Relaxed structures from a DFT study of SiMeCl3 adsorbed on bare Si(100), with buckled dimers (p(2×2))

They can include metastable forms and reference structures, such as a clean host or a free molecule. Learned potentials proposed many of the starting structures, and made any amorphous part.

A slab (CCl3H19Si57), relaxed in r2SCAN+rVV10 with the first 32 atoms held:
80
Lattice="10.8715 0 0 0 10.8715 0 0 0 30" pbc="T T F"
H 0.814 0.797 5.007
H 6.227 0.815 5
H 1.92 1.904 5.007
H 7.338 1.927 5
H 3.515 3.532 5.007
H 8.969 3.509 5
H 4.622 4.638 5.007
H 10.08 4.62 5
H 6.25 6.233 5.007
H 0.791 6.251 5
H 7.356 7.339 5.007
H 1.903 7.362 5
H 3.533 8.945 5
H 8.951 8.968 5.007
H 4.644 10.056 5
H 10.057 10.074 5.007
Si 0 0 5.929
Si 5.436 0 5.929
Si 2.718 2.718 5.929
Si 8.154 2.718 5.929
Si 0 5.436 5.929
Si 5.436 5.436 5.929
Si 2.718 8.154 5.929
Si 8.154 8.154 5.929
Si 4.077 1.359 7.287
Si 9.513 1.359 7.287
Si 1.359 4.077 7.287
Si 6.795 4.077 7.287
Si 4.077 6.795 7.287
Si 9.513 6.795 7.287
Si 1.359 9.513 7.287
Si 6.795 9.513 7.287
Si 8.145 0.01 8.644
Si 5.484 2.669 8.64
Si 10.825 2.766 8.645
Si 2.709 5.444 8.644
Si 8.165 5.427 8.644
Si 0.046 8.106 8.641
Si 5.389 8.201 8.644
Si 2.727 10.864 8.645
Si 1.339 1.386 9.905
Si 4.104 4.052 9.897
Si 6.778 6.821 9.901
Si 9.537 9.49 9.899
Si 6.817 1.337 10.099
Si 9.488 4.1 10.103
Si 1.378 6.769 10.098
Si 4.053 9.537 10.101
Si 2.722 2.722 11.23
Si 5.444 5.433 11.217
Si 8.157 8.159 11.23
Si 0.002 10.87 11.224
Si 5.434 0.005 11.509
Si 8.145 2.723 11.51
Si 10.867 5.439 11.512
Si 2.716 8.148 11.501
Si 9.651 1.353 12.75
Si 4.229 6.78 12.73
Si 4.09 1.525 12.767
Si 1.358 3.926 12.755
Si 6.633 4.077 12.77
Si 9.511 6.95 12.768
Si 6.78 9.358 12.763
Si 1.208 9.503 12.755
Si 2.036 0.687 13.466
Si 3.396 4.751 13.536
Si 7.449 6.138 13.492
Si 8.839 10.168 13.488
Si 0.46 2.243 14.18
Si 5.862 7.699 14.208
Si 10.419 8.61 14.217
Si 4.993 3.166 14.257
Cl 2.401 6.285 15.934
Cl 10.117 5.249 16.186
H 1.761 3.12 16.889
Si 1.012 5.411 17.191
C 1.629 3.779 17.75
H 2.585 3.896 18.263
H 0.91 3.32 18.43
Cl 0.751 6.699 18.744

A slab (CCl3H19Si57), relaxed in r2SCAN+rVV10 with the first 32 atoms held:
80
Lattice="10.8715 0 0 0 10.8715 0 0 0 30" pbc="T T F"
H 0.814 0.797 5.007
H 6.227 0.815 5
H 1.92 1.904 5.007
H 7.338 1.927 5
H 3.515 3.532 5.007
H 8.969 3.509 5
H 4.622 4.638 5.007
H 10.08 4.62 5
H 6.25 6.233 5.007
H 0.791 6.251 5
H 7.356 7.339 5.007
H 1.903 7.362 5
H 3.533 8.945 5
H 8.951 8.968 5.007
H 4.644 10.056 5
H 10.057 10.074 5.007
Si 0 0 5.929
Si 5.436 0 5.929
Si 2.718 2.718 5.929
Si 8.154 2.718 5.929
Si 0 5.436 5.929
Si 5.436 5.436 5.929
Si 2.718 8.154 5.929
Si 8.154 8.154 5.929
Si 4.077 1.359 7.287
Si 9.513 1.359 7.287
Si 1.359 4.077 7.287
Si 6.795 4.077 7.287
Si 4.077 6.795 7.287
Si 9.513 6.795 7.287
Si 1.359 9.513 7.287
Si 6.795 9.513 7.287
Si 8.145 0.01 8.644
Si 5.484 2.669 8.64
Si 10.825 2.766 8.645
Si 2.709 5.444 8.644
Si 8.165 5.428 8.644
Si 0.046 8.106 8.641
Si 5.389 8.201 8.644
Si 2.727 10.864 8.645
Si 1.339 1.385 9.904
Si 4.104 4.052 9.896
Si 6.778 6.821 9.9
Si 9.537 9.491 9.899
Si 6.817 1.337 10.099
Si 9.488 4.101 10.103
Si 1.378 6.77 10.097
Si 4.053 9.537 10.101
Si 2.721 2.722 11.229
Si 5.444 5.433 11.216
Si 8.156 8.16 11.23
Si 0.002 10.87 11.225
Si 5.433 0.006 11.508
Si 8.145 2.724 11.51
Si 10.867 5.439 11.512
Si 2.715 8.149 11.501
Si 4.229 6.78 12.73
Si 9.651 1.353 12.75
Si 4.09 1.525 12.767
Si 1.358 3.925 12.754
Si 6.633 4.077 12.77
Si 9.511 6.951 12.767
Si 6.779 9.358 12.762
Si 1.207 9.503 12.755
Si 2.036 0.687 13.467
Si 3.396 4.75 13.533
Si 7.448 6.139 13.492
Si 8.838 10.169 13.487
Si 0.46 2.243 14.181
Si 5.861 7.699 14.209
Si 10.418 8.611 14.216
Si 4.992 3.166 14.257
Cl 2.365 6.305 15.915
Cl 10.088 5.243 16.167
H 1.747 3.143 16.887
Si 0.98 5.429 17.174
C 1.609 3.805 17.744
H 2.563 3.933 18.257
H 0.893 3.345 18.426
Cl 0.703 6.726 18.716

A slab (CCl3H19Si57), relaxed in r2SCAN+rVV10 with the first 32 atoms held:
80
Lattice="10.8715 0 0 0 10.8715 0 0 0 30" pbc="T T F"
H 0.814 0.797 5.007
H 6.227 0.815 5
H 1.92 1.904 5.007
H 7.338 1.927 5
H 3.515 3.532 5.007
H 8.969 3.509 5
H 4.622 4.638 5.007
H 10.08 4.62 5
H 6.25 6.233 5.007
H 0.791 6.251 5
H 7.356 7.339 5.007
H 1.903 7.362 5
H 3.533 8.945 5
H 8.951 8.968 5.007
H 4.644 10.056 5
H 10.057 10.074 5.007
Si 0 0 5.929
Si 5.436 0 5.929
Si 2.718 2.718 5.929
Si 8.154 2.718 5.929
Si 0 5.436 5.929
Si 5.436 5.436 5.929
Si 2.718 8.154 5.929
Si 8.154 8.154 5.929
Si 4.077 1.359 7.287
Si 9.513 1.359 7.287
Si 1.359 4.077 7.287
Si 6.795 4.077 7.287
Si 4.077 6.795 7.287
Si 9.513 6.795 7.287
Si 1.359 9.513 7.287
Si 6.795 9.513 7.287
Si 8.146 0.009 8.645
Si 5.483 2.672 8.642
Si 10.824 2.766 8.644
Si 2.708 5.445 8.644
Si 8.162 5.427 8.645
Si 0.049 8.105 8.641
Si 5.389 8.202 8.643
Si 2.728 10.863 8.644
Si 1.337 1.383 9.9
Si 4.098 4.053 9.9
Si 6.771 6.817 9.902
Si 9.539 9.487 9.898
Si 6.82 1.34 10.099
Si 9.489 4.102 10.103
Si 1.382 6.771 10.101
Si 4.055 9.537 10.101
Si 0.002 0 11.223
Si 2.719 2.718 11.229
Si 5.43 5.436 11.226
Si 8.156 8.152 11.224
Si 5.441 0.002 11.505
Si 8.151 2.723 11.511
Si 10.867 5.441 11.512
Si 2.716 8.155 11.507
Si 9.666 1.357 12.747
Si 6.804 9.363 12.747
Si 4.087 1.511 12.759
Si 1.357 3.931 12.759
Si 6.639 4.083 12.76
Si 4.23 6.806 12.762
Si 9.515 6.955 12.771
Si 1.199 9.503 12.761
Si 2.031 0.684 13.472
Si 3.416 4.747 13.486
Si 7.451 6.144 13.489
Si 8.846 10.189 13.524
Si 0.464 2.253 14.193
Si 4.982 3.176 14.212
Si 5.884 7.723 14.217
Si 10.43 8.6 14.248
Cl 7.372 0.497 15.964
Cl 8.344 3.686 16.126
H 10.467 1.276 17.059
Si 8.146 1.96 17.198
C 9.759 1.421 17.878
H 9.645 0.485 18.426
H 10.154 2.184 18.551
Cl 6.767 2.273 18.66

A slab (CCl3H19Si57), relaxed in r2SCAN+rVV10 with the first 32 atoms held:
80
Lattice="10.8715 0 0 0 10.8715 0 0 0 30" pbc="T T F"
H 0.814 0.797 5.007
H 6.227 0.815 5
H 1.92 1.904 5.007
H 7.338 1.927 5
H 3.515 3.532 5.007
H 8.969 3.509 5
H 4.622 4.638 5.007
H 10.08 4.62 5
H 6.25 6.233 5.007
H 0.791 6.251 5
H 7.356 7.339 5.007
H 1.903 7.362 5
H 3.533 8.945 5
H 8.951 8.968 5.007
H 4.644 10.056 5
H 10.057 10.074 5.007
Si 0 0 5.929
Si 5.436 0 5.929
Si 2.718 2.718 5.929
Si 8.154 2.718 5.929
Si 0 5.436 5.929
Si 5.436 5.436 5.929
Si 2.718 8.154 5.929
Si 8.154 8.154 5.929
Si 4.077 1.359 7.287
Si 9.513 1.359 7.287
Si 1.359 4.077 7.287
Si 6.795 4.077 7.287
Si 4.077 6.795 7.287
Si 9.513 6.795 7.287
Si 1.359 9.513 7.287
Si 6.795 9.513 7.287
Si 8.143 0.009 8.644
Si 5.484 2.67 8.645
Si 10.824 2.767 8.64
Si 2.71 5.444 8.644
Si 8.163 5.426 8.644
Si 0.048 8.106 8.644
Si 5.39 8.201 8.641
Si 2.727 10.863 8.644
Si 1.332 1.384 9.897
Si 4.098 4.051 9.903
Si 6.771 6.816 9.899
Si 9.531 9.486 9.9
Si 6.82 1.335 10.103
Si 9.49 4.099 10.1
Si 1.384 6.771 10.101
Si 4.059 9.538 10.098
Si 10.864 0.002 11.218
Si 2.716 2.715 11.227
Si 5.435 5.436 11.226
Si 8.152 8.147 11.229
Si 8.162 2.712 11.51
Si 0.003 5.431 11.508
Si 2.721 8.159 11.502
Si 5.441 10.868 11.512
Si 1.207 9.525 12.733
Si 9.674 1.359 12.77
Si 4.078 1.51 12.752
Si 1.348 3.912 12.765
Si 6.654 4.079 12.753
Si 4.229 6.805 12.757
Si 9.529 6.949 12.761
Si 6.798 9.356 12.764
Si 2.038 0.688 13.526
Si 3.402 4.749 13.468
Si 7.47 6.136 13.486
Si 8.86 10.168 13.492
Si 4.974 3.189 14.186
Si 5.894 7.696 14.214
Si 10.445 8.606 14.211
Si 0.446 2.271 14.253
Cl 3.134 9.979 15.903
Cl 6.282 0.182 16.14
H 3.763 2.239 16.966
Si 4.535 10.818 17.167
C 3.911 1.549 17.8
H 2.964 1.405 18.321
H 4.636 1.987 18.488
Cl 4.849 9.47 18.657

A slab (CCl3H19Si57), relaxed in r2SCAN+rVV10 with the first 32 atoms held:
80
Lattice="10.8715 0 0 0 10.8715 0 0 0 30" pbc="T T F"
H 0.814 0.797 5.007
H 6.227 0.815 5
H 1.92 1.904 5.007
H 7.338 1.927 5
H 3.515 3.532 5.007
H 8.969 3.509 5
H 4.622 4.638 5.007
H 10.08 4.62 5
H 6.25 6.233 5.007
H 0.791 6.251 5
H 7.356 7.339 5.007
H 1.903 7.362 5
H 3.533 8.945 5
H 8.951 8.968 5.007
H 4.644 10.056 5
H 10.057 10.074 5.007
Si 0 0 5.929
Si 5.436 0 5.929
Si 2.718 2.718 5.929
Si 8.154 2.718 5.929
Si 0 5.436 5.929
Si 5.436 5.436 5.929
Si 2.718 8.154 5.929
Si 8.154 8.154 5.929
Si 4.077 1.359 7.287
Si 9.513 1.359 7.287
Si 1.359 4.077 7.287
Si 6.795 4.077 7.287
Si 4.077 6.795 7.287
Si 9.513 6.795 7.287
Si 1.359 9.513 7.287
Si 6.795 9.513 7.287
Si 8.143 0.011 8.644
Si 5.473 2.676 8.644
Si 10.829 2.761 8.639
Si 2.707 5.446 8.645
Si 8.16 5.431 8.647
Si 0.043 8.114 8.643
Si 5.391 8.199 8.643
Si 2.738 10.853 8.642
Si 1.345 1.375 9.886
Si 4.091 4.057 9.913
Si 6.771 6.823 9.91
Si 9.532 9.496 9.908
Si 6.805 1.334 10.093
Si 9.494 4.096 10.092
Si 1.384 6.782 10.093
Si 4.064 9.528 10.108
Si 2.732 2.686 11.22
Si 5.437 5.434 11.236
Si 8.157 8.158 11.242
Si 0.035 10.852 11.208
Si 5.442 -0.001 11.52
Si 8.138 2.725 11.487
Si 10.862 5.452 11.49
Si 2.719 8.15 11.515
Si 9.607 1.299 12.69
Si 1.409 3.986 12.71
Si 1.225 9.537 12.748
Si 4.045 1.486 12.753
Si 6.65 4.079 12.764
Si 4.239 6.803 12.776
Si 9.517 6.948 12.766
Si 6.796 9.359 12.787
Si 3.478 4.727 13.496
Si 7.467 6.131 13.506
Si 8.873 10.117 13.524
Si 2.251 0.456 13.892
Si 0.548 2.16 13.92
Si 5.006 3.128 14.197
Si 5.89 7.702 14.238
Si 10.476 8.574 14.217
Cl 9.384 4.345 15.839
Cl 2.753 10.813 15.85
Si 10.671 2.727 16.053
Cl 9.55 1.137 16.743
H 1.66 4.036 16.952
C 1.085 3.176 17.301
H 1.766 2.337 17.451
H 0.617 3.433 18.253

A slab (CCl3H19Si57), relaxed in r2SCAN+rVV10 with the first 32 atoms held:
80
Lattice="10.8715 0 0 0 10.8715 0 0 0 30" pbc="T T F"
H 0.814 0.797 5.007
H 6.227 0.815 5
H 1.92 1.904 5.007
H 7.338 1.927 5
H 3.515 3.532 5.007
H 8.969 3.509 5
H 4.622 4.638 5.007
H 10.08 4.62 5
H 6.25 6.233 5.007
H 0.791 6.251 5
H 7.356 7.339 5.007
H 1.903 7.362 5
H 3.533 8.945 5
H 8.951 8.968 5.007
H 4.644 10.056 5
H 10.057 10.074 5.007
Si 0 0 5.929
Si 5.436 0 5.929
Si 2.718 2.718 5.929
Si 8.154 2.718 5.929
Si 0 5.436 5.929
Si 5.436 5.436 5.929
Si 2.718 8.154 5.929
Si 8.154 8.154 5.929
Si 4.077 1.359 7.287
Si 9.513 1.359 7.287
Si 1.359 4.077 7.287
Si 6.795 4.077 7.287
Si 4.077 6.795 7.287
Si 9.513 6.795 7.287
Si 1.359 9.513 7.287
Si 6.795 9.513 7.287
Si 8.148 0.006 8.647
Si 5.479 2.675 8.639
Si 10.834 2.76 8.644
Si 8.165 5.425 8.644
Si 2.698 5.455 8.642
Si 0.045 8.108 8.643
Si 5.394 8.193 8.643
Si 2.729 10.862 8.645
Si 1.345 1.379 9.913
Si 4.091 4.062 9.886
Si 6.776 6.811 9.909
Si 9.537 9.485 9.91
Si 6.814 1.34 10.092
Si 9.502 4.103 10.093
Si 1.373 6.78 10.108
Si 4.052 9.525 10.093
Si -0.001 0.002 11.237
Si 2.703 2.751 11.219
Si 5.401 5.456 11.21
Si 8.151 8.149 11.241
Si 8.169 2.712 11.488
Si 10.865 5.438 11.521
Si 2.717 8.158 11.516
Si 5.445 10.856 11.49
Si 4.026 1.45 12.709
Si 6.7 4.137 12.693
Si 4.21 6.77 12.749
Si 9.658 1.358 12.764
Si 1.391 3.951 12.753
Si 9.511 6.949 12.788
Si 6.791 9.361 12.765
Si 1.198 9.504 12.777
Si 1.957 0.71 13.494
Si 7.434 6.191 13.523
Si 8.842 10.177 13.504
Si 4.887 3.275 13.921
Si 3.184 4.98 13.893
Si 0.43 2.31 14.198
Si 5.833 7.734 14.215
Si 10.418 8.605 14.239
Cl 6.951 1.117 15.842
Cl 2.683 5.49 15.853
Si 5.625 2.705 16.055
Cl 6.702 4.31 16.775
H 3.793 1.336 16.926
C 4.333 2.216 17.282
H 3.622 3.033 17.416
H 4.791 1.978 18.243
